Relaxed structures from a DFT study of an interstitial O2 molecule in amorphous In-Ga-Zn oxide (In:Ga:Zn = 1:2:1)

They can include metastable forms and reference structures, such as a clean host or a free molecule. Learned potentials proposed many of the starting structures, and made any amorphous part.

A periodic cell (Ga36In18O101Zn18, charge -2), relaxed in HSE06:
173
Lattice="12.8828 0 0 0 12.8828 0 0 0 12.8828" pbc="T T T"
O 5.863 3.874 0.024
O 11.338 0.079 0.063
O 3.682 5.705 0.274
O 3.304 2.716 0.627
Ga 1.219 9.273 0.577
O 9.305 6.815 0.737
Ga 4.566 7.318 0.737
O 12.756 5.246 0.882
O 6.34 6.701 1.032
In 10.963 8.082 1.028
O 10.261 10.05 1.008
Zn 4.773 1.447 1.059
In 1.715 6.346 1.069
In 8.212 10.439 1.095
O 8.564 1.789 1.364
Ga 8.984 3.625 1.371
Ga 2.296 12.064 1.449
Zn 12.222 1.066 1.54
Ga 6.115 4.867 1.518
O 0.195 8.136 1.593
O 2.356 10.26 1.583
Ga 5.252 11.268 1.669
O 6.952 12.017 1.76
O 3.171 7.641 1.872
O 3.995 12.6 1.889
O 1.002 0.159 2.265
O 10.559 3.715 2.32
O 7.738 4.619 2.299
Zn 8.076 6.943 2.276
Zn 3.147 3.752 2.471
Ga 12.414 4.416 2.529
O 5.174 9.668 2.494
Ga 7.5 0.808 2.57
O 5.851 1.593 2.664
O 1.676 4.999 2.746
O 7.894 9.03 2.698
O 4.816 4.764 2.803
O 12.795 2.61 2.9
Zn 3.314 9.176 3.006
O 10.961 7.982 3.126
O 11.093 0.419 3.231
Ga 12.661 8.626 3.358
Ga 1.307 1.59 3.537
O 2.983 2.231 3.639
O 10.514 10.731 3.821
Zn 12.526 12.008 3.766
Ga 6.311 9.089 3.9
O 0.366 10.272 3.894
In 10.603 2.291 4.016
O 8.63 6.551 4.038
Zn 4.569 1.111 4.089
O 12.142 5.358 4.097
O 8.118 12.791 4.058
O 8.529 2.562 4.281
Zn 8.137 4.456 4.264
O 5.293 7.522 4.304
In 9.485 9.017 4.273
Ga 5.022 5.693 4.367
O 1.024 7.768 4.357
Ga 9.807 12.184 4.558
In 1.308 5.771 4.7
Zn 10.509 6.13 4.751
O 0.683 0.572 4.919
O 3.254 9.496 4.894
O 5.851 10.575 5.046
O 3.601 12.52 5.026
O 6.485 5.011 5.275
O 7.649 8.842 5.343
O 3.469 5.672 5.415
O 1.305 3.889 5.693
In 1.28 9.469 5.659
O 10.097 0.681 5.796
In 7.792 1.16 5.772
O 5.565 1.756 5.803
O 10.276 7.804 5.835
O 11.105 3.095 5.896
Ga 4.21 10.912 5.886
Ga 2.091 0.136 6.008
O 9.188 5.085 5.997
In 7.729 6.758 6.023
O 9.177 11.006 6.13
In 4.006 7.779 6.167
Ga 7.32 10.684 6.197
Zn 6.316 3.522 6.549
O 1.569 11.374 6.631
Ga 12.725 3.47 6.677
In 3.035 3.801 6.798
O 1.125 6.59 6.845
O 12.498 9.465 6.934
O 7.015 12.473 6.862
O 1.981 7.741 7.012
O 2.881 1.515 7.103
Ga 9.57 3.699 7.138
O 5.769 7.241 7.089
Ga 4.684 0.893 7.216
Ga 11.296 1.06 7.174
O 7.955 2.673 7.261
Ga 10.938 8.564 7.302
O 3.952 9.558 7.309
O 0.126 1.769 7.436
O 4.428 11.958 7.505
O 4.847 3.937 7.653
Ga 9.74 11.402 7.848
O 11.431 12.196 7.794
O 12.145 4.683 7.922
O 7.004 10.049 7.912
O 8.113 7.156 8.117
In 0.187 11.008 8.176
O 10.383 2.243 8.273
Ga 12.822 6.315 8.285
Ga 6.641 8.32 8.289
O 10.115 9.706 8.523
O 2.033 3.882 8.637
O 11.417 7.4 8.673
Ga 3.413 10.396 8.834
In 6.251 11.862 8.775
O 5.46 1.042 8.93
O 9.392 4.488 8.875
O 8.822 12.503 9.03
In 1.331 1.871 9.164
Zn 5.25 4.748 9.309
O 1.92 11.385 9.292
In 8.761 1.717 9.447
Ga 8.367 5.886 9.407
Zn 11.162 3.871 9.531
O 1.002 6.469 9.791
O 2.913 8.764 9.805
Ga 2.309 5.117 9.945
O 3.893 6.056 9.893
O 5.953 8.401 9.979
O 0.117 9.536 10.049
O 0.04 0.187 10.246
O 6.909 5.048 10.218
O 4.577 10.945 10.151
O 12.67 2.815 10.288
In 10.981 8.77 10.297
Ga 4.698 1.733 10.434
Ga 4.29 7.736 10.443
O 2.822 1.361 10.507
Ga 1.308 8.182 10.461
O 7.002 11.262 10.611
O 4.539 3.518 10.692
Zn 8.914 11.435 10.714
O 7.328 2.132 10.823
O 8.852 6.85 10.899
O 10.149 1.655 11.116
O 10.596 10.659 11.091
In 0.931 11.463 11.096
O 11.214 4.842 11.248
Ga 11.933 1.303 11.308
Ga 5.955 9.817 11.405
Ga 7.224 3.789 11.575
O 2.026 4.384 11.602
Zn 3.973 12.055 11.618
O 11.263 7.562 11.942
O 5.129 0.811 12.028
Ga 10.039 5.962 12.024
In 0.022 4.059 12.057
O 4.699 8.351 12.128
Zn 6.718 12.566 12.156
Zn 2.064 1.621 12.321
Ga 3.9 4.08 12.327
O 1.636 7.944 12.262
Zn 7.686 7.407 12.399
O 8.76 4.319 12.539
O 7.434 9.264 12.456
O 2.257 12.434 12.484
O 8.569 12.123 12.571
O 5.283 11.058 12.717
Zn 9.439 0.942 12.752
O 0.166 2.046 12.765
O 0.087 10.576 12.766
Ga 11.159 11.147 12.762

A periodic cell (Ga36In18O99Zn18), relaxed in r2SCAN:
171
Lattice="12.8828 0 0 0 12.8828 0 0 0 12.8828" pbc="T T T"
O 11.314 0.097 0.099
O 3.781 5.663 0.285
O 3.353 2.706 0.571
Ga 1.21 9.221 0.637
O 12.678 5.238 0.789
O 9.395 6.802 0.815
Ga 4.622 7.3 0.791
In 1.747 6.298 0.929
Zn 4.81 1.41 0.955
O 6.399 6.694 1.072
O 10.299 10.077 1.106
In 8.244 10.471 1.082
In 11.032 8.094 1.186
O 8.558 1.854 1.293
Ga 9.04 3.671 1.356
Ga 2.303 12.038 1.418
Ga 6.147 4.834 1.511
O 2.415 10.229 1.548
Zn 12.21 1.04 1.594
Ga 5.233 11.254 1.576
O 6.921 12.056 1.652
O 0.289 8.069 1.755
O 3.189 7.573 1.903
O 4.004 12.6 1.868
O 1.017 0.126 2.266
O 10.59 3.767 2.325
O 7.794 4.668 2.275
Zn 8.143 6.901 2.324
Zn 3.2 3.763 2.351
O 5.263 9.618 2.354
Ga 7.497 0.844 2.468
Ga 12.428 4.426 2.474
O 5.869 1.68 2.551
O 1.676 4.964 2.614
O 8.039 9.056 2.699
O 4.859 4.739 2.813
O 12.797 2.619 2.89
Zn 3.406 9.169 2.917
O 11.11 0.445 3.258
O 11.066 8.018 3.3
Ga 1.33 1.591 3.483
Ga 12.817 8.557 3.548
O 2.964 2.338 3.626
Ga 6.435 9.091 3.775
Zn 12.563 11.942 3.86
Zn 4.615 1.356 4.002
In 10.678 2.363 4.045
O 0.539 10.228 3.976
O 10.725 10.814 4.028
O 8.121 12.834 3.959
O 12.233 5.38 4.062
O 8.735 6.541 4.072
O 8.58 2.641 4.222
O 5.385 7.572 4.187
Zn 8.231 4.518 4.283
Ga 5.09 5.741 4.331
In 9.588 9.119 4.375
Ga 9.839 12.306 4.481
In 1.446 5.703 4.573
Zn 10.629 6.194 4.777
O 1.038 7.71 4.776
O 3.363 9.62 4.796
O 5.936 10.652 4.821
O 0.692 0.633 4.898
O 3.687 12.767 5.051
O 6.56 5.108 5.276
O 3.499 5.909 5.332
O 7.688 8.896 5.32
Ga 4.282 11.083 5.498
In 7.78 1.253 5.661
O 5.57 1.921 5.713
O 10.008 0.773 5.773
In 1.409 9.572 5.832
O 1.4 4.051 5.875
Ga 2.056 0.235 6.049
O 11.274 3.017 5.978
In 7.859 6.821 6.049
O 10.258 7.815 5.959
In 4.116 7.886 6.01
O 9.317 5.106 6.059
Ga 7.26 10.729 6.124
O 9.05 11.164 6.084
Zn 6.341 3.628 6.542
O 1.412 11.528 6.63
O 6.671 12.588 6.733
In 3.11 3.583 6.938
Ga 12.833 3.56 6.872
Ga 4.86 0.655 6.981
O 5.805 7.4 7.029
Ga 11.287 1.19 7.097
O 12.62 9.327 7.117
O 3.029 1.425 7.156
O 7.955 2.732 7.229
Ga 9.829 3.862 7.29
O 2.936 9.032 7.309
O 4.318 11.522 7.329
Ga 11.013 8.491 7.441
O 0.185 1.776 7.484
O 4.898 4.118 7.655
O 11.358 12.296 7.717
O 6.97 10.076 7.835
Ga 9.707 11.446 7.785
O 11.849 4.69 7.921
O 8.116 7.184 8.17
In 0.054 11.072 8.21
O 10.294 2.22 8.313
Ga 6.668 8.35 8.32
O 10.174 9.8 8.51
O 1.931 3.812 8.67
Ga 3.254 10.323 8.669
O 5.453 0.927 8.826
In 6.154 11.746 8.808
O 11.112 7.366 8.938
O 8.638 12.486 8.93
O 9.346 4.491 9.044
In 8.369 1.708 9.071
O 1.841 11.382 9.249
In 1.279 1.748 9.258
Ga 12.015 5.842 9.31
Zn 5.265 4.84 9.357
Ga 8.372 5.961 9.499
O 0.861 6.416 9.762
Ga 2.245 5.126 9.904
O 3.818 6.089 9.857
Zn 10.691 3.334 10.01
O 5.887 8.422 9.962
O 2.818 8.814 9.964
O 4.485 10.938 9.957
O 0.023 9.513 10.139
O 0.011 0.108 10.296
Ga 4.72 1.706 10.342
O 6.889 5.177 10.321
O 12.626 2.774 10.351
In 10.842 8.842 10.432
O 2.851 1.309 10.515
Ga 4.214 7.756 10.478
Ga 1.195 8.127 10.47
O 4.537 3.498 10.614
O 6.987 11.158 10.62
O 7.322 2.185 10.745
Zn 8.885 11.509 10.665
O 11.365 5.074 10.957
O 8.909 6.948 10.97
O 10.558 10.754 11.139
In 0.936 11.338 11.108
O 10.229 1.79 11.156
Ga 11.969 1.202 11.437
Ga 5.992 9.725 11.461
Zn 3.934 12.018 11.461
Ga 7.309 3.824 11.555
O 2.046 4.471 11.622
O 5.138 0.771 11.938
In 0.065 3.995 12.04
Ga 10.134 6.042 12.063
O 11.333 7.603 12.06
O 4.734 8.307 12.159
Zn 6.691 12.515 12.15
Zn 2.117 1.55 12.344
Ga 3.954 4.07 12.266
O 1.569 7.88 12.292
O 8.941 4.345 12.465
Zn 7.714 7.365 12.502
O 7.479 9.23 12.495
O 8.566 12.173 12.521
O 2.266 12.384 12.451
O 5.217 11.028 12.624
Zn 9.382 1.014 12.67
O 0.239 2.003 12.822
Ga 11.172 11.158 12.824
O 5.944 3.859 12.87
O 0.079 10.546 12.854
